Relaxed structures: Cmcm YGe3(010) on Fm-3m MgO(100)

5 cells of YGe3(010) on 9 of MgO(100), with [201] along [011]; the film is strained by +2.2% and −0.7% in the plane and −0.3% along its normal. The learned potential PET-MAD placed the film on the substrate, for up to three pairs of terminations. DFT then relaxed up to 6 Å on each side of the interface, with the rest of the substrate held and the rest of the film rigid, and the same atoms of each slab alone.

The strained slab of Cmcm YGe3(010) alone (60 Ge and 20 Y atoms), relaxed in r2SCAN+rVV10:
80
Lattice="8.8772 0 0 0 8.8772 0 0 0 33.6" pbc="T T F"
Ge 5.204 0.787 7.247
Ge 8.516 3.111 7.193
Ge 2.825 5.704 7.228
Ge 6.408 7.332 7.245
Ge 1.613 8.041 7.246
Ge 3.086 0.705 8.556
Ge 6.655 2.377 8.55
Ge 1.301 4.207 8.558
Ge 4.923 5.814 8.561
Ge 8.444 7.707 8.617
Y 0.49 1.458 9.926
Y 4.005 3.246 9.921
Y 7.528 5.026 9.898
Y 2.226 6.8 10.078
Y 5.799 8.568 10.079
Ge 3.163 0.57 11.067
Ge 6.708 2.354 11.059
Ge 1.313 4.123 11.06
Ge 4.867 5.914 11.065
Ge 8.45 7.675 11.084
Ge 7.565 0.576 12.582
Ge 2.239 2.351 12.582
Ge 5.79 4.126 12.582
Ge 0.463 5.902 12.582
Ge 4.014 7.677 12.582
Y 4.902 1.462 13.544
Y 8.453 3.237 13.544
Y 3.126 5.013 13.544
Y 6.677 6.788 13.544
Y 1.351 8.563 13.544
Ge 3.126 0.574 15.786
Ge 0.463 1.459 15.816
Ge 6.677 2.349 15.786
Ge 4.014 3.234 15.816
Ge 1.35 4.125 15.786
Ge 7.565 5.01 15.816
Ge 4.901 5.9 15.786
Ge 2.239 6.785 15.816
Ge 8.452 7.676 15.786
Ge 5.79 8.561 15.816
Ge 3.128 0.57 18.255
Ge 0.462 1.462 18.283
Ge 6.679 2.346 18.255
Ge 4.013 3.237 18.283
Ge 1.353 4.121 18.255
Ge 7.564 5.013 18.283
Ge 4.904 5.897 18.255
Ge 2.238 6.788 18.283
Ge 8.455 7.672 18.255
Ge 5.789 8.564 18.283
Y 7.566 0.572 20.526
Y 2.24 2.348 20.526
Y 5.791 4.123 20.526
Y 0.465 5.899 20.526
Y 4.016 7.674 20.526
Ge 4.903 1.461 21.486
Ge 8.454 3.236 21.486
Ge 3.128 5.012 21.486
Ge 6.679 6.787 21.486
Ge 1.352 8.563 21.486
Ge 0.465 1.462 23.09
Ge 4.016 3.238 23.09
Ge 7.567 5.013 23.09
Ge 2.241 6.789 23.09
Ge 5.792 8.564 23.09
Y 3.128 0.572 23.958
Y 6.679 2.347 23.958
Y 1.353 4.123 23.958
Y 4.904 5.898 23.958
Y 8.455 7.674 23.958
Ge 7.585 0.585 26.402
Ge 4.906 1.454 26.394
Ge 2.259 2.36 26.402
Ge 8.457 3.229 26.394
Ge 5.81 4.136 26.402
Ge 3.13 5.005 26.394
Ge 0.484 5.911 26.402
Ge 6.681 6.78 26.394
Ge 4.035 7.686 26.402
Ge 1.355 8.556 26.394
